Relaxed structures: Fm-3m RbF(100) on Pm-3m SrTiO3(110)

4 cells of RbF(100) on 3 of SrTiO3(110), with [001] along [1-10]; the film is strained by +4.7% and −1.2% in the plane and −0.4% along its normal. The learned potential PET-MAD placed the film on the substrate, for up to three pairs of terminations. DFT then relaxed up to 6 Å on each side of the interface, with the rest of the substrate held and the rest of the film rigid, and the same atoms of each slab alone.

The interface (28 F, 63 O, 28 Rb, 21 Sr and 21 Ti atoms), relaxed in r2SCAN+rVV10:
161
Lattice="0 5.5182 0 -11.7059 0 0 0 0 51.2" pbc="T T F"
O -9.752 4.438 6.685
O -5.85 4.438 6.685
O -1.948 4.438 6.685
O -11.704 2.602 7.59
O -7.802 2.602 7.59
O -3.9 2.602 7.59
Ti -9.754 3.034 7.713
Ti -5.852 3.034 7.713
Ti -1.95 3.034 7.713
Sr -11.704 0.075 7.767
Sr -7.802 0.075 7.767
Sr -3.901 0.075 7.767
O -9.754 1.203 9.003
O -5.852 1.203 9.003
O -1.95 1.203 9.003
O -9.755 3.964 9.263
O -5.854 3.964 9.263
O -1.952 3.964 9.263
Ti -9.753 0.065 10.491
Ti -5.851 0.065 10.491
Ti -1.949 0.065 10.491
Sr -11.705 2.793 10.537
Sr -7.803 2.793 10.537
Sr -3.901 2.793 10.537
O -7.804 5.502 10.498
O -3.902 5.502 10.498
O 0 5.502 10.498
O -9.755 1.38 11.883
O -5.853 1.38 11.883
O -1.951 1.38 11.883
O -9.755 4.139 11.883
O -5.853 4.139 11.883
O -1.951 4.139 11.883
Sr -7.804 0 13.263
Sr -3.902 0 13.263
Sr 0 0 13.263
Ti -9.755 2.759 13.263
O -7.804 2.759 13.263
Ti -5.853 2.759 13.263
O -3.902 2.759 13.263
Ti -1.951 2.759 13.263
O 0 2.759 13.263
O -9.755 1.38 14.643
O -5.853 1.38 14.643
O -1.951 1.38 14.643
O -9.755 4.139 14.643
O -5.853 4.139 14.643
O -1.951 4.139 14.643
Ti -9.755 0 16.022
O -7.804 0 16.022
Ti -5.853 0 16.022
O -3.902 0 16.022
Ti -1.951 0 16.022
O 0 0 16.022
Sr -7.804 2.759 16.022
Sr -3.902 2.759 16.022
Sr 0 2.759 16.022
O -9.755 1.38 17.402
O -5.853 1.38 17.402
O -1.951 1.38 17.402
O -9.755 4.139 17.402
O -5.853 4.139 17.402
O -1.951 4.139 17.402
Sr -7.804 0 18.781
Sr -3.902 0 18.781
Sr 0 0 18.781
Ti -9.755 2.759 18.781
O -7.804 2.759 18.781
Ti -5.853 2.759 18.781
O -3.902 2.759 18.781
Ti -1.951 2.759 18.781
O 0 2.759 18.781
O -9.736 4.184 20.082
O -5.885 4.178 20.083
O -1.945 1.315 20.167
O -9.796 1.425 20.225
O -5.814 1.426 20.234
O -1.939 4.058 20.185
Sr -7.802 2.761 21.405
Ti -9.787 0.045 21.525
O -7.797 0.05 21.509
Ti -5.817 0.043 21.538
O -3.902 5.407 21.504
Ti -1.978 0.022 21.589
Sr -3.849 2.752 21.568
Sr -0.062 2.76 21.552
O -0.001 5.423 21.574
O -9.642 3.914 22.699
O -5.953 3.9 22.707
O -1.986 1.289 22.942
O -1.96 4.054 22.973
O -9.803 1.133 23.066
O -5.76 1.118 23.09
Sr -7.804 5.505 24.064
Ti -9.719 2.949 24.21
Ti -5.896 2.947 24.227
Sr -0.067 0.027 24.331
O -11.62 2.647 24.341
O -7.802 2.437 24.402
O -3.983 2.658 24.447
Ti -1.953 2.889 24.449
Sr -3.857 0.055 24.622
O -9.663 4.335 25.335
O -5.986 4.331 25.349
F -1.875 1.294 25.641
O -1.908 4.11 25.694
F -4.405 0.387 27.531
Rb -7.859 0.057 27.581
Rb -4.934 3.093 27.599
Rb -10.5 3.065 27.664
Rb -1.75 0.093 27.945
F -10.752 0.346 27.956
F -7.721 2.808 28.039
Rb -4.835 0.291 30.459
F -4.656 3.054 30.521
F -7.672 0.191 30.57
Rb -10.539 0.285 30.606
Rb -7.706 2.964 30.627
F -10.771 3.052 30.572
F -1.906 0.253 30.659
Rb -1.857 3.005 30.709
F -10.639 0.262 33.381
Rb -7.712 0.262 33.381
F -4.786 0.262 33.381
Rb -1.859 0.262 33.381
Rb -10.639 3.021 33.381
F -7.712 3.021 33.381
Rb -4.786 3.021 33.381
F -1.859 3.021 33.381
Rb -10.639 0.262 36.165
F -7.712 0.262 36.165
Rb -4.786 0.262 36.165
F -1.859 0.262 36.165
F -10.639 3.021 36.165
Rb -7.712 3.021 36.165
F -4.786 3.021 36.165
Rb -1.859 3.021 36.165
F -10.639 0.262 38.948
Rb -7.712 0.262 38.948
F -4.786 0.262 38.948
Rb -1.859 0.262 38.948
Rb -10.639 3.021 38.948
F -7.712 3.021 38.948
Rb -4.786 3.021 38.948
F -1.859 3.021 38.948
Rb -10.628 0.27 41.73
Rb -4.775 0.27 41.73
Rb -7.701 3.029 41.73
Rb -1.848 3.029 41.73
F -7.72 0.266 41.759
F -1.867 0.266 41.759
F -10.646 3.025 41.759
F -4.793 3.025 41.759
F -10.64 0.261 44.468
Rb -7.712 0.262 44.518
F -4.787 0.261 44.468
Rb -1.859 0.262 44.518
Rb -10.639 3.021 44.518
F -7.714 3.02 44.468
Rb -4.786 3.021 44.518
F -1.861 3.02 44.468

The strained slab of Fm-3m RbF(100) alone (28 F and 28 Rb atoms), relaxed in r2SCAN+rVV10:
56
Lattice="0 5.5182 0 -11.7059 0 0 0 0 30.24" pbc="T T F"
F -10.645 0.274 6.817
Rb -7.717 0.274 6.765
F -4.792 0.274 6.817
Rb -1.864 0.274 6.765
Rb -10.643 3.033 6.765
F -7.718 3.033 6.817
Rb -4.79 3.033 6.765
F -1.865 3.033 6.817
F -7.719 0.275 9.53
F -1.866 0.275 9.53
F -10.645 3.034 9.53
F -4.792 3.034 9.53
Rb -10.643 0.274 9.56
Rb -4.79 0.274 9.56
Rb -7.716 3.033 9.56
Rb -1.863 3.033 9.56
F -10.642 0.274 12.338
Rb -7.716 0.274 12.338
F -4.789 0.274 12.338
Rb -1.863 0.274 12.338
Rb -10.642 3.033 12.338
F -7.716 3.033 12.338
Rb -4.789 3.033 12.338
F -1.863 3.033 12.338
Rb -10.642 0.274 15.122
F -7.716 0.274 15.122
Rb -4.789 0.274 15.122
F -1.863 0.274 15.122
F -10.642 3.033 15.122
Rb -7.716 3.033 15.122
F -4.789 3.033 15.122
Rb -1.863 3.033 15.122
F -10.642 0.274 17.905
Rb -7.716 0.274 17.905
F -4.789 0.274 17.905
Rb -1.863 0.274 17.905
Rb -10.642 3.033 17.905
F -7.716 3.033 17.905
Rb -4.789 3.033 17.905
F -1.863 3.033 17.905
Rb -10.631 0.282 20.687
F -7.723 0.278 20.716
Rb -4.778 0.282 20.687
F -1.87 0.278 20.716
F -10.65 3.037 20.716
Rb -7.705 3.041 20.687
F -4.797 3.037 20.716
Rb -1.852 3.041 20.687
F -10.644 0.272 23.424
F -4.791 0.272 23.424
F -7.717 3.032 23.424
F -1.864 3.032 23.424
Rb -7.716 0.274 23.475
Rb -1.863 0.274 23.475
Rb -10.642 3.033 23.475
Rb -4.79 3.033 23.475
